Relaxed structures: amorphous Fe71Co15P14

A learned potential made each cell by melting and quenching, and DFT then relaxed it at 0 K.

A cell of the glass, with its volume free (Co14Fe69P14), relaxed in r2SCAN:
97
Lattice="10.4558 0 0 0 10.4558 0 0 0 10.4558" pbc="T T T"
P 7.985 8.576 0.166
Fe 4.291 10.126 0.226
Fe 3.538 3.622 0.305
Fe 10.185 2.095 0.353
Fe 6.231 4.136 0.502
Fe 5.885 7.927 0.56
Co 2.289 1.297 0.712
Fe 7.486 2.068 0.887
Fe 4.243 5.8 1.032
Fe 1.857 6.53 1.186
Fe 10.105 7.606 1.19
Fe 5.062 1.856 1.344
Fe 1.092 3.658 1.256
Fe 8.818 4.169 1.291
Fe 2.067 9.298 1.254
Fe 8.822 10.452 1.255
Fe 6.246 9.95 1.719
Co 4.057 8.291 2.049
Co 6.41 5.886 2.195
P 8.653 6.233 2.168
Fe 0.842 0.983 2.542
P 0.069 9.292 2.523
P 2.993 2.278 2.621
Co 4.628 3.99 2.566
P 2.501 4.824 2.552
Fe 7.789 8.257 2.556
Co 3.72 0.17 2.737
Fe 9.214 2.199 2.729
P 7.055 1.215 2.92
Fe 0.104 5.346 2.886
Fe 7.068 3.563 3.029
Co 3.852 6.356 3.307
Co 1.65 7.526 3.328
Fe 8.825 10.283 3.715
Fe 1.119 3.272 3.797
Fe 5.142 2.093 3.896
Fe 5.748 7.613 3.933
Co 6.175 9.952 4.112
Fe 9.839 7.694 4.166
Fe 3.432 8.896 4.306
P 9.172 3.77 4.421
Fe 5.569 5.109 4.378
Fe 7.992 6.077 4.356
Fe 1.008 9.703 4.567
Fe 2.452 1.273 4.688
Fe 1.847 5.48 4.67
Fe 10.198 1.604 4.98
P 7.696 8.478 4.996
Fe 7.619 1.754 5.121
Fe 3.561 3.411 5.269
Fe 4.606 0.468 5.519
Fe 3.761 6.75 5.604
Fe 7.283 4.144 5.834
Fe 10.181 5.404 5.802
Fe 1.235 7.523 5.847
Fe 9.304 10.076 6.105
Fe 5.179 8.51 6.245
Fe 1.251 3.127 6.296
Fe 6.623 6.544 6.295
P 1.137 0.554 6.491
Fe 5.558 2.547 6.548
P 4.942 4.821 6.497
Fe 2.907 9.537 6.576
Co 9.244 3.207 6.717
Fe 8.993 7.683 6.732
Fe 6.891 10.035 6.759
Fe 2.354 5.148 7.022
Co 2.951 1.698 7.211
Fe 7.591 1.709 7.564
Fe 0.531 9.073 7.692
Co 2.729 7.615 7.841
Fe 4.97 0.61 7.933
Fe 8.685 5.558 7.902
Co 0.555 6.52 7.902
Co 4.626 6.361 7.953
Fe 10.273 1.432 8.112
P 0.244 4.3 8.075
Fe 6.53 4.532 8.244
Fe 4.059 3.679 8.323
Fe 6.987 7.67 8.55
Fe 8.642 9.683 8.486
Fe 4.839 8.835 8.578
Fe 2.5 10.06 8.996
Fe 1.583 2.837 9.213
Fe 9.492 7.599 9.247
Fe 8.518 3.487 9.336
Fe 5.938 2.315 9.413
P 3.668 1.68 9.478
Fe 2.402 5.497 9.46
P 8.526 1.164 9.61
Fe 6.602 10.266 9.686
P 5.638 6.044 9.791
Co 1.275 7.905 9.755
Fe 0.247 10.179 10.113
Fe 10.432 5.385 10.208
Fe 3.534 7.744 10.195
Fe 7.911 6.007 10.345

A cell of the glass, with its volume free (Co16Fe73P14), relaxed in r2SCAN:
103
Lattice="10.669 0 0 0 10.669 0 0 0 10.669" pbc="T T T"
P 3.934 2.566 0.334
Fe 2.685 8.165 0.388
Co 6.212 2.67 0.465
Fe 8.581 2.922 0.597
Fe 5.344 9.107 0.663
P 0.404 2.845 0.771
Fe 0.252 7.032 0.908
Co 4.271 4.668 1.03
Fe 6.615 4.941 1.142
P 2.399 5.975 1.138
P 9.133 0.531 1.227
Co 6.832 7.246 1.282
Co 4.301 0.759 1.515
P 2.35 10.241 1.493
Fe 9.071 5.303 1.711
Fe 4.445 6.949 1.742
Co 0.605 0.776 1.887
P 8.85 7.617 1.885
Fe 10.474 9.181 1.921
Fe 7.69 9.561 1.942
Fe 0.822 4.82 2.268
Fe 7.147 1.377 2.525
Fe 5.097 3.028 2.527
Fe 2.365 2.456 2.6
Co 10.03 2.756 2.751
Fe 7.707 3.619 2.846
Fe 2.034 7.492 2.834
Fe 3.742 9.137 2.827
P 5.717 10.276 2.79
Fe 3.127 5.049 3.19
Fe 6.139 8.102 3.289
Fe 9.345 0.179 3.396
Fe 5.647 5.377 3.37
Fe 10.351 6.905 3.475
Co 7.884 6.234 3.626
Co 2.49 0.254 3.803
Fe 4.701 1.154 4.12
Fe 0.789 9.252 4.058
Fe 10.008 4.582 4.222
Fe 8.762 8.561 4.186
Co 4.214 7.064 4.324
Fe 0.493 1.417 4.507
P 4.062 3.366 4.546
Fe 1.584 3.615 4.647
Fe 8.732 2.085 4.663
Co 1.472 6.306 4.794
Fe 6.377 2.714 4.864
Fe 7.205 10.469 4.869
P 7.854 4.455 4.986
Fe 4.843 9.592 5.085
Fe 2.637 8.489 5.411
Co 6.756 7.821 5.453
P 9.861 10.198 5.515
Fe 6.019 5.677 5.738
Fe 3.489 5.228 5.786
Fe 8.931 6.318 5.944
Fe 3.135 1.654 5.98
Fe 1.417 10.429 6.233
Fe 0.237 7.894 6.285
Fe 9.605 3.484 6.454
Fe 0.735 4.969 6.606
Fe 5.621 0.94 6.694
P 1.086 2.468 6.663
Fe 4.536 7.665 6.659
Fe 8.366 8.987 6.709
P 7.69 1.948 6.785
Fe 4.981 3.342 6.821
Fe 9.908 1.136 7.137
Fe 7.322 4.289 7.251
Co 6.128 9.361 7.251
Fe 3.785 10.231 7.348
Fe 2.413 6.628 7.351
Fe 6.956 6.852 7.826
Fe 2.784 3.961 7.898
Fe 4.852 5.632 7.892
Fe 10.375 9.666 8.1
Fe 9.452 5.382 8.178
Fe 2.114 8.835 8.201
P 9.069 7.68 8.318
Fe 7.932 0.194 8.354
Fe 1.658 0.787 8.35
Fe 3.948 1.789 8.683
Co 6.379 2.291 8.707
Fe 8.725 2.778 8.814
Fe 0.475 3.044 8.824
P 1.108 5.337 8.86
Co 4.507 8.234 8.954
Fe 0.431 7.461 9.231
Fe 5.528 10.665 9.187
Co 4.848 3.997 9.473
Fe 7.01 8.7 9.546
Fe 7.337 4.681 9.572
Fe 3.201 6.163 9.666
Fe 10.071 0.923 9.802
Fe 3.353 10.249 9.934
Fe 5.691 6.516 10.069
Co 8.525 6.682 10.266
Fe 0.962 9.745 10.308
Fe 10.11 4.671 10.375
Fe 9.241 9.194 10.376
Fe 2.136 4.029 10.507
Fe 7.302 0.559 10.636
Fe 2.007 1.462 10.638

A cell of the glass, with its volume free (Co14Fe69P14), relaxed in r2SCAN:
97
Lattice="10.4747 0 0 0 10.4747 0 0 0 10.4747" pbc="T T T"
Fe 5.331 7.721 0.016
Fe 1.21 6.978 0.253
Fe 9.066 10.075 0.25
Fe 0.288 1.566 0.42
P 5.743 1.663 0.456
Co 8.191 4.954 0.497
Fe 8.171 2.042 0.643
Co 2.644 0.305 0.8
Co 9.331 7.565 0.89
Co 2.191 2.755 1.244
Fe 4.804 9.776 1.189
Fe 0.949 9.397 1.262
P 10.209 5.655 1.507
Fe 4.618 5.788 1.602
Fe 3.133 7.754 1.578
Fe 7.132 8.755 1.588
Fe 6.224 3.756 1.731
Fe 2.147 5.22 1.651
Fe 10.36 3.372 1.905
Co 6.9 6.418 1.903
Fe 6.798 0.73 2.219
Fe 4.103 1.464 2.183
P 3.887 3.788 2.36
P 9.476 9.078 2.412
Fe 9.468 0.874 2.675
Fe 1.468 1.092 2.794
Fe 0.98 7.467 2.845
P 7.9 2.636 2.871
Fe 8.401 4.836 2.983
Co 5.064 7.801 3.004
Fe 3.024 9.516 3.268
Fe 9.086 7.076 3.439
Fe 0.445 5.176 3.613
Fe 3.002 6.324 3.647
Fe 5.236 5.051 3.845
Fe 7.862 9.572 3.826
Fe 5.367 2.477 3.854
Co 5.409 10.308 3.861
Fe 2.28 3.419 3.958
Fe 9.664 2.898 4.211
Co 0.235 9.345 4.242
Co 7.029 6.425 4.415
Fe 3.424 1.225 4.627
Co 7.454 1.351 4.653
Fe 7.166 3.701 4.837
P 6.151 8.335 4.891
Fe 0.935 1.618 5.079
P 0.549 4.102 5.521
Fe 0.325 6.709 5.46
Fe 2.415 7.853 5.479
P 2.01 10.091 5.5
Fe 9.225 0.283 5.648
Co 4.673 6.672 5.59
Fe 8.57 8.13 5.599
Fe 8.823 5.273 5.657
Fe 4.448 3.823 5.869
Fe 2.514 5.426 5.91
Fe 4.338 9.329 5.883
Co 5.467 1.449 6.127
P 6.369 5.237 6.246
Fe 6.81 9.976 6.168
Fe 9.366 2.733 6.677
Fe 0.194 8.82 6.727
Fe 1.982 2.971 6.837
Fe 3.237 0.973 7.056
Fe 0.556 0.635 7.215
Fe 6.989 3.083 7.221
Fe 6.567 7.471 7.183
Fe 9.26 6.994 7.544
Fe 0.089 4.776 7.614
Fe 2.432 9.174 7.612
Fe 3.943 7.26 7.748
Fe 8.441 9.389 7.946
P 6.941 0.773 7.971
P 4.212 3.077 7.954
Fe 1.436 6.802 8.096
Co 2.776 4.749 8.195
Fe 5.214 5.176 8.182
Fe 7.76 5.242 8.311
Fe 5.4 9.288 8.368
P 0.509 2.454 8.575
Fe 9.029 1.143 8.774
Fe 5.104 1.433 8.912
P 3.525 0.033 9.232
Fe 1.116 0.007 9.345
Fe 10.362 8.462 9.257
Fe 2.542 2.135 9.414
Fe 9.227 3.498 9.458
Fe 6.716 3.365 9.635
Fe 9.825 5.975 9.579
Fe 7.691 7.632 9.614
Fe 2.812 8.485 9.817
Fe 1.269 4.371 9.964
Fe 3.403 6.113 9.979
Co 6.833 10.208 10.112
P 6.099 5.535 10.277
Fe 4.208 3.756 10.392

A cell of the glass, with its volume free (Co16Fe73P14), relaxed in r2SCAN:
103
Lattice="10.6823 0 0 0 10.6823 0 0 0 10.6823" pbc="T T T"
Co 6.027 2.21 0.002
Fe 0.91 5.483 0.006
Fe 5.213 7.196 0.072
Fe 1.824 2.923 0.298
Fe 6.408 4.637 0.333
Fe 8.881 5.026 0.271
P 8.877 7.646 0.39
Fe 8.042 0.554 0.54
Fe 10.132 2.375 0.528
Fe 6.919 8.969 0.51
Fe 2.853 7.49 0.56
Fe 3.935 1.169 0.795
P 4.224 3.495 0.751
Fe 2.18 10.205 0.934
Fe 0.506 8.433 1.01
P 10.563 0.132 1.194
Co 4.584 9.574 1.448
Fe 8.048 2.883 1.583
Fe 7.158 6.763 1.713
Fe 10.628 4.299 1.932
Fe 2.457 4.669 1.982
P 1.265 6.542 2.139
Fe 9.736 6.539 2.086
Fe 9.085 9.118 2.077
Fe 6.156 0.766 2.298
Fe 5.768 3.202 2.324
Fe 4.825 5.421 2.251
P 5.024 7.669 2.348
Fe 1.127 1.91 2.441
Fe 9.046 0.891 2.832
Fe 3.403 2.669 2.758
Fe 2.67 8.425 2.763
Fe 8.051 4.9 3.004
Fe 6.877 9.142 2.998
Fe 3.453 0.309 3.185
Fe 0.805 10.074 3.184
Fe 9.677 3.108 3.76
Fe 8.263 7.335 3.808
Co 0.222 7.879 3.778
Fe 7.373 2.395 3.916
Co 1.328 3.823 4.023
Fe 2.438 6.247 4.055
P 6.148 4.418 4.244
Fe 4.778 9.091 4.168
Fe 5.721 6.716 4.364
Fe 9.007 9.747 4.419
Fe 10.171 5.492 4.533
Fe 5.046 2.245 4.554
Co 3.837 4.406 4.569
Fe 6.769 0.17 4.7
Fe 0.329 1.313 4.685
P 2.169 0.136 5.043
Co 2.649 8.704 5.145
Fe 2.526 2.311 5.242
Fe 8.859 1.37 5.535
Fe 4.382 0.296 5.706
Fe 8.176 3.876 5.727
Fe 6.903 8.529 5.719
Fe 0.318 9.655 5.747
Co 7.75 6.12 5.794
Fe 9.458 7.789 5.77
Fe 1.042 6.986 5.951
Fe 3.672 6.574 6.114
Fe 10.631 3.199 6.163
Fe 1.851 4.686 6.289
Co 5.827 4.567 6.375
Co 6.584 1.941 6.458
Fe 4.206 2.701 6.854
Fe 4.489 8.923 7.024
Fe 8.567 10.039 6.965
P 6.266 10.458 6.956
Fe 9.978 5.58 7.083
Fe 5.944 6.806 7.256
Fe 10.557 0.799 7.37
P 2.3 8.26 7.373
Fe 2.286 10.538 7.398
Co 8.716 2.66 7.604
Fe 1.816 2.237 7.773
Co 3.857 4.869 7.779
Fe 8.249 7.624 7.758
Co 10.631 8.436 7.768
Fe 7.879 4.965 8.253
Fe 4.689 0.749 8.382
Fe 1.581 6.348 8.403
Fe 6.08 3.211 8.464
Fe 3.899 7.234 8.734
Co 7.15 0.819 8.779
Fe 6.272 8.972 8.753
P 2.019 4.194 8.937
Fe 10.392 3.948 9.001
P 5.58 5.482 9.035
P 9.294 1.154 9.233
Fe 9.935 6.682 9.305
Co 3.703 2.788 9.379
Fe 1.528 8.645 9.524
Fe 9.027 9.324 9.459
P 2.634 0.804 9.551
Co 0.541 0.223 9.729
Fe 7.325 6.815 9.733
Fe 3.956 9.468 9.785
Co 8.151 2.977 9.888
Fe 3.552 5.292 10.318
P 5.82 0.044 10.473
